Relaxed structures from a DFT study of an O vacancy near the interface of amorphous Al2O3 on amorphous In3GaZn2O8

They can include metastable forms and reference structures, such as a clean host or a free molecule. Learned potentials proposed many of the starting structures, and made any amorphous part.

A periodic cell (Al52Ga10In30O157Zn20), relaxed in r2SCAN:
269
Lattice="11 0 0 0 11 0 0 0 26.1985" pbc="T T T"
O 7.53 9.464 0.25
O 0.335 10.055 0.208
In 8.252 3.511 0.393
O 5.549 7.145 0.645
In 2.55 3.74 0.657
Zn 6.933 0.225 0.833
Zn 3.598 0.33 0.784
O 9.193 5.186 1.055
Ga 5.734 5.256 1.07
In 3.464 7.442 1.107
In 9.383 9.092 1.092
O 5.968 3.189 1.166
O 1.307 7.711 1.165
O 3.852 5.209 1.425
In 0.071 6.015 1.447
Zn 0.05 2.419 1.628
O 9.183 2.239 1.717
O 3.274 9.663 1.746
O 3.296 2.03 1.929
Zn 1.339 9.697 1.952
O 1.03 3.975 2.291
O 5.839 0.101 2.447
O 9.419 7.49 2.439
O 0.868 0.78 2.546
O 8.839 10.522 2.557
In 5.334 2.117 2.812
O 6.489 5.613 2.813
Zn 8.428 5.731 2.764
O 3.907 7.261 3.173
Zn 4.141 5.19 3.422
Ga 10.325 0.084 3.478
Ga 2.33 1.522 3.475
Zn 8.872 2.732 3.54
O 0.543 6.506 3.644
O 0.234 9.428 3.618
In 4.276 9.434 3.587
O 7.166 1.961 3.94
O 9.437 4.502 4.053
O 4.717 3.522 4.235
Ga 10.165 7.734 4.15
O 6.143 8.887 4.221
In 7.256 10.673 4.154
O 3.517 0.343 4.295
In 0.647 4.433 4.347
Zn 2.292 7.106 4.298
O 10.073 1.498 4.575
In 6.397 6.86 4.667
O 2.659 5.277 4.812
O 1.787 2.573 4.894
O 8.523 7.104 5.043
O 2.944 8.68 5.26
Zn 1.182 9.463 5.348
In 6.361 2.872 5.642
O 8.838 10.131 5.552
O 6.848 4.982 5.805
O 10.819 8.11 5.921
O 6.319 0.45 5.965
Zn 4.309 0.497 6.053
In 3.205 3.857 6.142
In 8.974 4.979 6.107
In 9.255 1.005 6.44
O 0.138 4.839 6.36
O 5.21 6.932 6.404
Zn 1.228 1.605 6.543
O 4.579 2.368 6.635
O 8.211 2.912 6.695
O 1.108 10.678 6.791
In 8.816 8.394 6.881
Zn 0.351 6.591 7.109
In 3.864 8.248 7.172
Zn 5.96 5.493 7.511
O 10.664 1.961 7.561
O 4.265 10.309 7.62
O 9.357 6.425 7.681
O 2.215 2.823 7.758
O 1.707 7.821 7.931
O 4.159 4.759 7.966
In 6.445 10.706 7.97
O 7.125 8.705 8.06
Ga 0.847 9.533 8.162
O 8.397 0.505 8.296
In 4.159 2.586 8.718
In 7.926 2.696 8.8
O 10.118 9.212 8.813
O 6.043 1.696 8.925
In 0.485 3.139 9.038
O 6.981 4.669 9.025
O 4.285 8.031 9.266
Zn 8.744 5.607 9.361
O 9.565 3.847 9.672
O 1.728 9.833 9.797
In 3.902 10.125 9.846
In 3.831 5.476 9.865
In 9.457 0.058 10.033
O 3.371 1.171 10.037
Zn 1.845 7.83 9.964
In 6.469 8.107 10.071
O 6.004 10.237 10.154
O 1.976 4.069 10.288
O 10.931 1.474 10.379
O 8.312 7.19 10.391
Ga 9.879 8.086 10.4
O 4.649 3.581 10.635
O 0.222 6.891 10.566
Zn 1.599 0.631 10.684
Zn 6.163 1.179 10.842
O 8.092 1.543 10.771
O 5.522 6.274 10.914
Zn 6.444 4.564 11.053
O 2.784 6.714 11.18
O 9.783 9.573 11.541
Ga 3.103 2.972 11.574
In 9.352 2.833 11.759
In 1.237 5.469 11.891
O 3.657 9.569 12.013
O 2.152 1.558 12.308
O 7.794 4.218 12.336
In 4.419 7.434 12.314
O 10.891 3.971 12.38
O 6.198 8.511 12.415
O 5.366 1.226 12.583
O 2.935 4.362 12.771
Zn 5.4 10.297 12.816
O 10.059 1.454 13.302
Ga 9.715 9.034 13.377
Ga 0.878 1.495 13.599
In 2.368 9.418 13.636
O 0.497 8.4 13.715
O 0.809 5.699 14.014
O 3.348 7.515 14.017
Ga 5.875 2.075 14.111
O 5.64 3.921 14.082
Al 7.512 4.221 14.108
Al 10.928 4.214 14.107
In 7.248 8.429 14.346
Zn 3.831 4.566 14.365
O 1.401 0.016 14.541
O 7.659 2.438 14.477
O 6.296 10.34 14.582
O 0.937 2.935 14.743
O 9.35 4.554 14.783
Al 0.693 7.126 14.949
O 9.594 10.108 14.931
In 9.126 1.142 15.21
O 7.247 5.724 15.214
O 3.04 9.386 15.706
O 5.192 1.555 15.815
O 10.117 7.265 15.792
O 4.035 5.793 15.913
Al 8.929 5.93 15.863
Al 3.632 7.655 15.854
O 5.63 7.699 15.87
Al 6.105 0.032 16.175
O 1.882 6.891 16.206
O 2.997 3.547 16.27
Al 5.779 5.883 16.322
Al 9.761 9.009 16.328
Al 1.821 10.545 16.256
Al 1.213 2.673 16.5
O 8.086 8.56 16.624
O 7.743 0.447 16.738
O 10.373 2.101 16.683
Al 2.356 5.212 16.698
O 2.03 1.165 16.884
Al 4.539 2.857 16.893
O 0.328 9.698 16.953
O 5.749 4.173 17.119
O 0.629 4.332 17.061
O 5.468 9.872 17.346
O 8.858 5.112 17.415
Al 6.539 8.319 17.407
Al 9.748 3.551 17.47
O 8.019 2.873 17.883
O 6.628 6.41 17.901
O 3.841 7.772 17.851
Al 7.239 4.457 18.071
O 2.599 10.29 18.229
Al 7.873 1.201 18.323
Al 4.092 9.426 18.336
O 4.22 2.046 18.415
O 2.533 5.323 18.453
Al 2.545 1.161 18.703
Al 0.847 9.633 18.686
O 1.413 2.59 18.829
Al 2.707 6.982 18.949
Al 1.089 4.394 19.087
O 6.447 0.597 19.18
O 10.174 3.503 19.229
O 1.325 8.012 19.184
O 6.772 8.565 19.2
O 9.309 0.879 19.338
O 10.149 9.106 19.275
O 10.998 5.767 19.446
O 0.77 0.216 19.584
Al 10.871 1.855 19.558
Al 7.18 6.841 19.639
O 7.477 4.778 19.833
Al 5.069 1.576 19.948
Al 10.643 7.457 19.91
Al 9.398 5.064 19.994
O 8.89 6.837 20.026
O 4.508 9.396 20.142
Al 6.358 10.012 20.276
Al 9.463 10.363 20.259
O 3.351 0.931 20.389
O 3.41 6.804 20.552
O 5.908 6.428 20.843
O 5.894 2.876 20.95
O 1.806 4.339 20.908
O 7.951 10.21 21.062
O 0.408 1.917 21.298
Al 6.11 4.68 21.303
Al 4.798 7.799 21.291
O 5.551 0.404 21.398
Al 0.921 0.203 21.485
Al 3.78 10.534 21.477
Al 2.915 5.523 21.648
O 0.125 7.443 21.628
O 2.067 9.856 21.562
O 9.799 4.654 21.662
O 10.379 10.415 21.752
O 6.135 8.811 21.972
Al 1.349 3.115 22.095
O 4.335 4.598 22.208
Al 6.465 1.728 22.29
Al 1.677 8.171 22.395
Al 0.085 5.774 22.547
O 3.595 8.271 22.592
O 8.133 2.286 22.701
Al 7.53 9.58 22.653
O 7.149 4.864 22.825
O 1.861 6.32 22.818
O 2.739 2.42 23.007
Al 8.777 4.077 22.99
O 0.621 4.061 23.346
O 3.96 10.925 23.302
Al 10.413 9.992 23.445
O 0.988 0.423 23.452
Al 4.111 3.42 23.52
O 8.941 8.895 23.48
O 7.019 0.079 23.595
O 5.558 2.405 23.69
O 9.805 5.902 23.797
Al 2.627 0.867 23.893
O 0.71 8.804 23.87
O 4.955 6.417 24.112
Al 6.508 5.749 24.245
Al 4.096 7.89 24.22
Al 8.461 1.433 24.257
Al 9.2 7.381 24.436
Al 5.385 10.788 24.361
O 9.796 0.307 24.581
O 9.308 3.371 24.612
O 5.337 9.083 24.83
O 7.505 7.103 24.853
Al 0.037 3.849 24.971
O 3.973 3.386 25.305
Al 0.503 0.6 25.369
O 2.772 8.033 25.358
O 2.326 0.621 25.571
Al 5.655 2.586 25.603
O 6.559 4.587 25.581
Al 0.977 8.395 25.634
O 7.426 1.775 25.67
O 5.16 0.758 25.837
O 10.215 7.767 25.819
Al 6.502 8.199 25.841
O 0.428 2.326 25.864
O 0.978 4.946 25.99

A periodic cell (Al52Ga10In30O157Zn20), relaxed in r2SCAN:
269
Lattice="11 0 0 0 11 0 0 0 26.1985" pbc="T T T"
O 7.54 9.485 0.249
O 0.34 10.08 0.212
In 8.249 3.534 0.387
In 2.552 3.755 0.637
O 5.549 7.171 0.631
Zn 6.934 0.246 0.822
Zn 3.602 0.345 0.779
O 9.22 5.203 1.014
Ga 5.731 5.278 1.05
In 3.472 7.465 1.106
In 9.395 9.121 1.086
O 5.972 3.204 1.152
O 1.319 7.741 1.166
O 3.852 5.228 1.414
In 0.087 6.042 1.425
Zn 0.043 2.444 1.621
O 9.176 2.258 1.713
O 3.272 9.681 1.744
O 3.29 2.047 1.915
Zn 1.336 9.722 1.964
O 1.034 4 2.271
O 5.842 0.13 2.436
O 9.433 7.513 2.425
O 0.853 0.809 2.552
O 8.846 10.535 2.575
Zn 8.447 5.75 2.715
In 5.332 2.14 2.797
O 6.515 5.639 2.765
O 3.922 7.269 3.175
Zn 4.113 5.196 3.414
Ga 10.325 0.112 3.499
Ga 2.329 1.55 3.466
Zn 8.856 2.742 3.536
O 0.551 6.531 3.632
O 0.243 9.46 3.643
In 4.266 9.455 3.586
O 7.152 1.982 3.953
O 9.43 4.521 4.01
Ga 10.175 7.758 4.141
O 4.696 3.536 4.211
O 6.145 8.925 4.194
In 7.252 10.706 4.151
O 3.505 0.358 4.28
In 0.635 4.45 4.319
Zn 2.296 7.134 4.3
O 10.034 1.512 4.607
In 6.398 6.893 4.587
O 2.645 5.3 4.82
O 1.754 2.585 4.881
O 8.521 7.145 5.03
O 2.943 8.71 5.253
Zn 1.18 9.498 5.39
In 6.304 2.883 5.646
O 8.813 10.166 5.59
O 6.829 5.004 5.693
O 10.823 8.128 5.92
Zn 4.286 0.49 6.041
O 6.311 0.48 5.975
In 8.941 5.01 6.05
In 3.144 3.888 6.167
O 0.092 4.857 6.313
O 5.202 6.985 6.333
In 9.154 1.057 6.471
Zn 1.172 1.592 6.519
O 4.495 2.365 6.598
O 8.136 2.966 6.743
In 8.834 8.434 6.879
O 1.163 10.66 6.882
Zn 0.375 6.588 7.062
In 3.871 8.261 7.174
Zn 5.898 5.514 7.364
O 10.619 1.956 7.541
O 9.359 6.46 7.64
O 4.267 10.312 7.62
O 2.113 2.861 7.719
O 1.757 7.779 7.897
O 4.163 4.729 8.021
In 6.402 10.768 8.002
O 7.178 8.771 8.123
Ga 0.88 9.48 8.234
O 8.337 0.563 8.357
In 3.984 2.526 8.682
O 10.131 9.156 8.843
O 5.941 1.74 8.876
In 7.78 2.788 8.858
O 6.857 4.819 8.93
In 0.385 3.053 9.079
Zn 8.669 5.604 9.193
O 4.35 8.075 9.304
O 9.463 3.871 9.702
Zn 2.167 7.564 9.86
O 1.744 9.672 9.873
In 3.888 10.138 9.878
O 3.177 1.094 9.972
In 4.608 5.214 10.006
In 9.255 0.041 10.125
In 6.525 8.265 10.083
O 5.995 10.34 10.204
O 10.791 1.392 10.416
O 1.828 3.782 10.382
Ga 10.078 8.052 10.423
O 8.429 7.151 10.474
O 0.439 6.886 10.629
Zn 1.436 0.471 10.691
O 4.599 3.248 10.682
O 7.956 1.653 10.844
Zn 5.961 1.543 10.879
O 3.1 6.361 11.058
O 5.872 6.404 11.106
Ga 2.988 2.776 11.561
O 9.75 9.524 11.555
Zn 7.615 5.891 11.727
In 9.352 2.809 11.821
In 1.379 5.317 11.866
O 3.698 9.552 12.027
O 2.086 1.331 12.32
In 4.433 7.488 12.282
O 6.263 8.565 12.441
O 10.863 3.966 12.462
O 8.048 4.393 12.645
O 5.318 1.24 12.67
O 2.92 4.122 12.834
Zn 5.495 10.339 12.786
O 10.044 1.385 13.335
Ga 9.753 8.996 13.398
Ga 0.861 1.442 13.648
In 2.399 9.451 13.644
O 0.531 8.391 13.706
O 0.871 5.671 14.01
O 3.361 7.514 13.99
Ga 5.896 2.073 14.172
O 5.714 3.921 14.223
Al 10.962 4.205 14.189
Al 7.577 4.178 14.335
Zn 3.867 4.5 14.36
In 7.267 8.448 14.411
O 7.702 2.388 14.521
O 6.343 10.351 14.615
O 1.368 10.966 14.604
O 0.948 2.881 14.781
Al 0.75 7.109 14.925
O 9.573 10.046 14.955
O 9.463 4.464 15.11
In 9.177 1.101 15.27
O 7.328 5.695 15.354
O 3.091 9.379 15.706
O 10.192 7.256 15.811
Al 3.661 7.642 15.838
O 5.234 1.548 15.879
O 4.062 5.778 15.891
O 5.666 7.681 15.875
Al 8.985 5.969 16.026
Al 6.143 0.026 16.214
O 1.923 6.892 16.199
O 3.023 3.536 16.292
Al 1.865 10.518 16.292
Al 5.789 5.866 16.365
Al 9.806 8.977 16.363
Al 1.255 2.649 16.548
Al 2.386 5.208 16.691
O 8.136 8.462 16.655
O 7.791 0.405 16.78
O 10.421 2.059 16.751
O 2.092 1.143 16.894
Al 4.556 2.853 16.934
O 0.655 4.337 17.049
O 0.357 9.687 16.974
O 5.752 4.176 17.187
Al 9.789 3.591 17.402
Al 6.566 8.294 17.437
O 5.507 9.848 17.363
O 8.901 5.174 17.594
O 8.047 2.891 17.825
O 6.619 6.415 17.946
O 3.87 7.756 17.85
Al 7.254 4.456 18.12
O 2.627 10.266 18.235
Al 7.9 1.227 18.332
Al 4.121 9.407 18.343
O 4.229 2.042 18.447
O 2.555 5.323 18.447
Al 2.563 1.147 18.717
Al 0.872 9.63 18.703
O 1.443 2.596 18.791
Al 2.727 6.979 18.95
Al 1.107 4.398 19.081
O 6.468 0.619 19.184
O 10.206 3.512 19.195
O 1.347 8.011 19.197
O 6.805 8.573 19.222
O 10.168 9.115 19.283
O 9.324 0.893 19.351
Al 10.887 1.866 19.517
O 0.036 5.78 19.456
O 0.802 0.232 19.56
Al 7.198 6.85 19.672
O 7.48 4.761 19.872
Al 9.421 5.066 19.944
Al 10.658 7.462 19.919
Al 5.078 1.576 19.97
O 8.909 6.839 20.028
O 4.529 9.392 20.145
Al 6.374 10.023 20.283
Al 9.47 10.373 20.262
O 3.353 0.923 20.409
O 3.435 6.806 20.553
O 1.833 4.337 20.897
O 5.928 6.434 20.867
O 5.899 2.872 20.968
O 7.963 10.226 21.072
O 0.429 1.931 21.266
Al 6.127 4.678 21.312
Al 4.816 7.801 21.303
O 5.561 0.398 21.4
Al 0.941 0.221 21.466
Al 3.786 10.519 21.486
O 9.811 4.671 21.636
Al 2.931 5.525 21.643
O 0.125 7.463 21.638
O 2.067 9.857 21.553
O 10.398 10.435 21.743
O 6.151 8.817 21.984
Al 1.358 3.122 22.084
O 4.351 4.607 22.21
Al 6.484 1.719 22.299
Al 1.682 8.182 22.394
Al 0.088 5.784 22.529
O 3.605 8.294 22.589
O 8.149 2.297 22.689
Al 7.542 9.595 22.662
O 7.164 4.871 22.83
O 1.869 6.328 22.802
O 2.747 2.433 23.004
Al 8.792 4.089 22.966
O 0.622 4.068 23.33
O 3.963 10.934 23.304
O 0.996 0.443 23.441
Al 10.432 10.018 23.438
Al 4.124 3.424 23.512
O 8.961 8.917 23.483
O 7.024 0.098 23.588
O 5.567 2.407 23.691
O 9.817 5.909 23.793
Al 2.632 0.881 23.886
O 0.725 8.827 23.87
O 4.973 6.444 24.097
Al 6.523 5.772 24.236
Al 4.109 7.913 24.218
Al 8.494 1.481 24.259
Al 9.219 7.395 24.431
Al 5.393 10.807 24.356
O 9.81 0.332 24.579
O 9.315 3.375 24.598
O 7.522 7.125 24.849
O 5.349 9.105 24.828
Al 0.041 3.876 24.959
O 3.984 3.401 25.297
Al 0.51 0.625 25.368
O 2.783 8.051 25.355
O 2.331 0.639 25.566
Al 5.66 2.594 25.596
O 6.567 4.614 25.578
Al 0.99 8.42 25.632
O 7.435 1.794 25.662
O 5.165 0.771 25.835
O 10.233 7.784 25.817
Al 6.515 8.219 25.835
O 0.437 2.354 25.861
O 0.995 4.972 25.969

A periodic cell (Al52Ga10In30O157Zn20), relaxed in r2SCAN:
269
Lattice="11 0 0 0 11 0 0 0 26.1985" pbc="T T T"
O 7.545 9.48 0.24
O 0.334 10.071 0.207
In 8.245 3.523 0.394
In 2.553 3.742 0.643
O 5.545 7.168 0.628
Zn 6.942 0.242 0.813
Zn 3.601 0.332 0.766
O 9.219 5.186 1.02
O 5.971 3.191 1.15
Ga 5.73 5.274 1.05
In 3.466 7.452 1.103
In 9.398 9.111 1.077
O 1.314 7.735 1.158
O 3.851 5.217 1.417
In 0.085 6.032 1.413
Zn 0.043 2.414 1.626
O 9.175 2.238 1.71
O 3.267 9.672 1.735
O 3.284 2.027 1.909
Zn 1.331 9.716 1.964
O 1.035 3.971 2.268
O 5.848 0.104 2.425
O 9.437 7.495 2.404
O 0.854 0.786 2.57
O 8.849 10.517 2.576
Zn 8.451 5.728 2.728
In 5.326 2.114 2.787
O 6.516 5.631 2.76
O 3.924 7.259 3.17
Zn 4.112 5.179 3.421
Ga 10.317 0.089 3.522
Ga 2.334 1.535 3.472
Zn 8.859 2.719 3.536
O 0.556 6.504 3.607
O 0.239 9.437 3.641
In 4.272 9.449 3.567
O 7.147 1.963 3.938
O 9.427 4.496 4.021
Ga 10.182 7.73 4.116
O 4.69 3.51 4.202
O 6.137 8.924 4.224
In 7.26 10.695 4.15
O 3.546 0.364 4.271
In 0.629 4.431 4.314
Zn 2.295 7.113 4.289
O 10.024 1.496 4.62
In 6.402 6.883 4.58
O 2.639 5.276 4.82
O 1.751 2.564 4.888
O 8.528 7.123 5.006
O 2.917 8.716 5.219
Zn 1.153 9.489 5.401
In 6.295 2.873 5.625
O 8.841 10.161 5.578
O 6.837 4.987 5.671
O 10.832 8.083 5.896
Zn 4.317 0.472 6.039
O 6.354 0.491 5.995
In 8.941 4.976 6.073
In 3.116 3.861 6.182
O 0.095 4.843 6.309
O 5.126 6.907 6.268
In 9.13 1.037 6.494
Zn 1.138 1.583 6.525
O 4.496 2.346 6.605
O 8.1 2.942 6.756
In 8.875 8.401 6.841
O 1.137 10.653 6.895
Zn 0.359 6.561 7.081
In 3.846 8.243 7.108
Zn 5.858 5.467 7.317
O 10.576 2.034 7.496
O 4.303 10.28 7.606
O 2.096 2.818 7.746
O 9.332 6.417 7.667
O 1.739 7.761 7.88
O 7.125 8.73 7.917
O 4.134 4.683 8.014
In 6.425 10.752 8.01
Ga 0.878 9.467 8.251
O 8.343 0.557 8.424
In 3.968 2.469 8.68
O 10.127 9.126 8.805
O 5.925 1.679 8.943
In 7.752 2.786 8.864
O 6.818 4.801 8.887
In 0.344 3.031 9.1
O 4.326 7.994 9.195
Zn 8.614 5.599 9.275
O 9.422 3.862 9.751
Zn 2.14 7.525 9.836
In 6.484 8.082 9.784
O 1.781 9.618 9.88
In 3.941 10.054 9.875
O 3.237 0.999 9.953
In 4.583 5.201 9.977
In 9.216 0.108 10.247
O 6.071 10.111 10.249
O 10.844 1.342 10.36
O 1.768 3.81 10.4
O 8.399 7.2 10.448
Ga 10.052 8.078 10.395
Zn 1.484 0.451 10.648
O 0.404 6.896 10.637
O 4.54 3.241 10.694
Zn 5.899 1.646 10.925
O 7.915 1.738 10.907
O 5.851 6.426 11.011
O 3.074 6.351 11.053
Ga 2.918 2.843 11.581
O 9.77 9.538 11.563
In 9.195 3.007 11.899
In 1.323 5.36 11.887
O 3.832 9.479 12.037
Zn 7.545 6.458 12.11
O 2.091 1.349 12.293
In 4.447 7.394 12.311
O 10.82 3.996 12.514
O 5.382 1.132 12.675
O 8.006 4.711 12.704
O 6.372 8.226 12.704
Zn 5.644 10.2 12.725
O 2.888 4.178 12.848
O 10.02 1.417 13.293
Ga 9.782 8.949 13.395
Ga 0.838 1.438 13.603
In 2.458 9.447 13.627
O 0.574 8.401 13.728
O 3.357 7.501 14.009
Ga 5.909 2.046 14.145
O 0.867 5.679 14.053
O 5.67 3.899 14.214
Al 10.973 4.207 14.244
Al 7.488 4.241 14.317
O 7.724 2.449 14.407
Zn 3.826 4.477 14.401
In 7.322 8.451 14.576
O 6.377 10.345 14.605
O 1.392 10.967 14.558
O 0.967 2.861 14.766
O 9.553 10.038 14.948
Al 0.764 7.127 14.955
In 9.176 1.122 15.229
O 9.509 4.431 15.24
O 7.335 5.702 15.407
O 3.116 9.392 15.701
O 10.196 7.27 15.844
O 5.262 1.555 15.862
O 4.069 5.79 15.911
Al 3.666 7.649 15.854
O 5.673 7.688 15.933
Al 9.007 5.964 16.071
Al 6.148 0.026 16.204
O 1.932 6.909 16.232
O 3.046 3.544 16.272
Al 1.877 10.53 16.257
Al 5.783 5.882 16.415
Al 9.822 8.999 16.379
Al 1.268 2.642 16.536
O 7.797 0.433 16.747
O 10.433 2.052 16.733
Al 2.393 5.213 16.7
O 8.139 8.488 16.692
O 2.121 1.145 16.869
Al 4.575 2.856 16.922
O 0.685 4.341 17.025
O 0.378 9.705 16.955
O 5.758 4.184 17.2
Al 9.796 3.61 17.337
O 5.52 9.864 17.375
Al 6.56 8.299 17.485
O 8.915 5.2 17.651
O 8.057 2.906 17.792
O 3.88 7.768 17.864
O 6.623 6.421 17.981
Al 7.263 4.461 18.137
O 2.637 10.277 18.231
Al 7.911 1.244 18.311
Al 4.125 9.42 18.349
O 4.245 2.042 18.431
O 2.568 5.322 18.453
Al 2.579 1.15 18.702
Al 0.886 9.641 18.688
O 1.458 2.595 18.763
Al 2.729 6.983 18.952
Al 1.113 4.396 19.075
O 6.486 0.634 19.175
O 10.227 3.518 19.153
O 1.354 8.024 19.192
O 6.814 8.579 19.249
O 9.331 0.898 19.329
O 10.169 9.121 19.251
O 0.054 5.791 19.441
O 0.805 0.236 19.545
Al 10.894 1.871 19.489
Al 7.209 6.851 19.701
O 7.485 4.762 19.886
Al 9.435 5.07 19.909
Al 10.667 7.471 19.909
Al 5.091 1.586 19.961
O 8.922 6.845 20.03
O 4.534 9.402 20.146
Al 9.475 10.377 20.244
Al 6.379 10.038 20.291
O 3.362 0.935 20.396
O 3.439 6.81 20.553
O 1.835 4.335 20.89
O 5.933 6.439 20.886
O 5.903 2.877 20.967
O 7.973 10.237 21.069
O 0.431 1.935 21.244
Al 6.131 4.679 21.32
Al 4.819 7.808 21.308
O 5.568 0.409 21.389
Al 0.944 0.226 21.45
O 2.077 9.866 21.543
Al 3.791 10.535 21.475
O 9.824 4.669 21.606
Al 2.933 5.525 21.639
O 0.132 7.472 21.627
O 10.406 10.429 21.723
O 6.153 8.83 21.985
Al 1.353 3.122 22.077
O 4.35 4.606 22.21
Al 6.493 1.724 22.3
Al 1.688 8.186 22.388
Al 0.087 5.785 22.509
O 3.603 8.29 22.592
O 8.158 2.31 22.684
Al 7.548 9.605 22.659
O 7.169 4.874 22.833
O 1.864 6.325 22.794
O 2.743 2.435 22.999
Al 8.812 4.117 22.962
O 0.612 4.064 23.325
O 3.968 10.939 23.291
O 0.994 0.447 23.424
Al 10.436 10.02 23.422
Al 4.121 3.423 23.511
O 8.964 8.918 23.473
O 7.02 0.104 23.577
O 5.569 2.412 23.687
O 9.791 5.904 23.756
Al 2.631 0.878 23.874
O 0.73 8.833 23.861
O 4.973 6.44 24.097
Al 6.523 5.768 24.239
Al 4.108 7.909 24.219
Al 8.514 1.506 24.255
Al 5.395 10.806 24.348
Al 9.214 7.392 24.416
O 9.813 0.334 24.565
O 9.321 3.373 24.598
O 7.52 7.125 24.846
O 5.346 9.104 24.826
Al 0.051 3.853 24.96
O 3.98 3.393 25.296
Al 0.511 0.612 25.36
O 2.78 8.041 25.351
O 2.33 0.616 25.551
Al 5.66 2.59 25.592
O 6.565 4.612 25.581
Al 0.989 8.414 25.624
O 7.438 1.791 25.654
O 5.166 0.768 25.828
O 10.235 7.77 25.797
Al 6.512 8.217 25.832
O 0.443 2.336 25.861
O 0.995 4.959 25.966
